Relaxed structures: La0.5Bi0.5ScO3/LaScO3 on La0.5Bi0.5ScO3(001)

Each layer is strained to the substrate's lattice, and an alloy is one ordered cell. In a superlattice, the layers' middles were held while the interfaces relaxed.

Bulk La0.5Bi0.5ScO3, strained in its (001) plane, started from a⁻a⁻c⁻ tilts (La0.5Bi0.5ScO3), relaxed in r2SCAN:
{"group": "P2/c", "cell": {"a": 5.715, "b": 5.715, "c": 8.092, "beta": 90.82}, "sites": [["Bi", "2f", 0.5, 0.0137, 0.25], ["La", "2e", 0, 0.4949, 0.25], ["O", "2e", 0, 0.0777, 0.25], ["O", "2f", 0.5, 0.4105, 0.25], ["O", "4g", 0.1893, 0.3128, 0.5332], ["O", "4g", 0.3083, 0.1918, 0.9592], ["Sc", "2a", 0, 0, 0], ["Sc", "2b", 0.5, 0.5, 0]]}

Bulk LaScO3, strained in its (001) plane, started from a⁻a⁻c⁻ tilts (LaScO3), relaxed in r2SCAN:
{"group": "C2/c", "cell": {"a": 9.942, "b": 5.715, "c": 5.715, "beta": 125.08}, "sites": [["La", "4e", 0, 0.2664, 0.75], ["O", "4e", 0, 0.1439, 0.25], ["O", "8f", 0.1896, 0.5, 0.6897], ["Sc", "4d", 0.25, 0.25, 0.5]]}

A superlattice of the two layers (6 Bi, 18 La, 72 O and 24 Sc atoms), relaxed in r2SCAN:
120
Lattice="5.715 0 0 0 5.715 0 0 0 48.647" pbc="T T T"
Sc 0.013 0.023 0.013
O 3.972 1.108 0.351
O 4.595 3.969 0.461
O 0.55 0.162 2.032
Bi 5.648 2.697 2.015
O 2.214 3.028 2.024
La 2.892 5.486 2.02
O 4.573 3.992 3.534
O 3.943 1.105 3.695
Sc 0 0.003 4.047
Sc 2.851 2.857 4.046
O 1.757 4.605 4.407
O 1.134 1.728 4.549
La 2.826 0.229 6.071
O 3.496 2.713 6.07
Bi 0.063 3.043 6.074
O 5.169 5.52 6.071
O 1.135 1.728 7.596
O 1.763 4.607 7.747
Sc 0 0 8.095
Sc 2.857 2.857 8.095
O 3.952 1.108 8.444
O 4.58 3.987 8.595
O 0.543 0.194 10.119
Bi 5.653 2.674 10.119
O 2.219 3.005 10.119
La 2.888 5.486 10.119
O 4.58 3.987 11.643
O 3.952 1.108 11.794
Sc 0 0 12.143
Sc 2.857 2.857 12.143
O 1.763 4.607 12.491
O 1.135 1.728 12.642
La 2.827 0.229 14.167
O 3.496 2.71 14.167
Bi 0.062 3.041 14.167
O 5.172 5.521 14.167
O 1.136 1.727 15.69
O 1.763 4.606 15.842
Sc 0.001 0 16.191
Sc 2.856 2.857 16.192
O 3.954 1.109 16.54
O 4.58 3.987 16.69
O 0.546 0.195 18.216
Bi 5.65 2.673 18.213
O 2.219 3.002 18.218
La 2.89 5.486 18.215
O 4.581 3.988 19.738
O 3.959 1.111 19.88
Sc 2.863 2.859 20.241
Sc 0 5.712 20.241
O 1.772 4.61 20.592
O 1.143 1.723 20.755
La 2.823 0.229 22.268
O 3.502 2.687 22.264
Bi 0.067 3.018 22.274
O 5.165 5.553 22.256
O 1.12 1.747 23.828
O 1.744 4.608 23.938
Sc 2.871 2.879 24.301
Sc 5.702 5.693 24.276
O 4.011 1.166 24.706
O 4.526 4.045 24.761
O 0.552 0.192 26.31
La 5.657 2.624 26.327
O 2.302 3.002 26.317
La 2.907 5.49 26.323
O 4.039 1.174 27.933
O 4.54 4.027 27.932
Sc 5.714 0 28.349
Sc 2.859 2.855 28.351
O 1.18 1.683 28.778
O 1.681 4.543 28.765
La 2.801 0.226 30.379
O 3.415 2.687 30.381
La 0.055 3.083 30.38
O 5.158 5.544 30.379
O 1.177 1.687 31.986
O 1.681 4.544 31.986
Sc 0 0 32.41
Sc 2.857 2.857 32.41
O 4.034 1.171 32.834
O 4.538 4.028 32.834
O 0.558 0.171 34.44
La 5.659 2.631 34.44
O 2.3 3.028 34.44
La 2.913 5.488 34.44
O 4.034 1.171 36.045
O 4.538 4.028 36.045
Sc 0 0 36.469
Sc 2.857 2.857 36.469
O 1.177 1.687 36.893
O 1.681 4.544 36.893
La 2.802 0.227 38.499
O 3.415 2.687 38.499
La 0.056 3.084 38.499
O 5.157 5.544 38.499
O 1.177 1.687 40.104
O 1.681 4.545 40.105
Sc 0 0.001 40.529
Sc 2.858 2.858 40.528
O 4.035 1.172 40.954
O 4.538 4.029 40.952
O 0.557 0.172 42.559
La 5.66 2.633 42.558
O 2.3 3.029 42.557
La 2.914 5.49 42.559
O 4.034 1.173 44.173
O 4.535 4.033 44.159
Sc 0.001 0.001 44.588
Sc 2.856 2.86 44.586
O 1.176 1.688 45.005
O 1.676 4.542 45.004
La 2.808 0.226 46.614
O 3.414 2.714 46.619
La 0.058 3.092 46.61
O 5.163 5.524 46.627
O 1.19 1.67 48.175
O 1.704 4.55 48.231
Sc 2.844 2.836 48.636
